Relaxed crystal structures

GdRh5 (P6/mmm), relaxed in PBE:
{"group": "P6/mmm", "cell": {"a": 5.233, "c": 4.331}, "sites": [["Gd", "1a", 0, 0, 0], ["Rh", "2c", "1/3", "2/3", 0], ["Rh", "3g", 0.5, 0, 0.5]]}

GdRh3B2 (P6/mmm), relaxed in PBE:
{"group": "P6/mmm", "cell": {"a": 5.436, "c": 3.133}, "sites": [["Gd", "1a", 0, 0, 0], ["B", "2c", "1/3", "2/3", 0], ["Rh", "3g", 0.5, 0, 0.5]]}

ZrOs3B2 (P6/mmm), relaxed in PBE:
{"group": "P6/mmm", "cell": {"a": 5.513, "c": 2.967}, "sites": [["Zr", "1a", 0, 0, 0], ["B", "2c", "1/3", "2/3", 0], ["Os", "3g", 0.5, 0, 0.5]]}

TaIr3B2 (P6/mmm), relaxed in PBE:
{"group": "P6/mmm", "cell": {"a": 5.345, "c": 3.095}, "sites": [["Ta", "1a", 0, 0, 0], ["B", "2c", "1/3", "2/3", 0], ["Ir", "3g", 0.5, 0, 0.5]]}

NbIr3B2 (P6/mmm), relaxed in PBE:
{"group": "P6/mmm", "cell": {"a": 5.353, "c": 3.094}, "sites": [["Nb", "1a", 0, 0, 0], ["B", "2c", "1/3", "2/3", 0], ["Ir", "3g", 0.5, 0, 0.5]]}
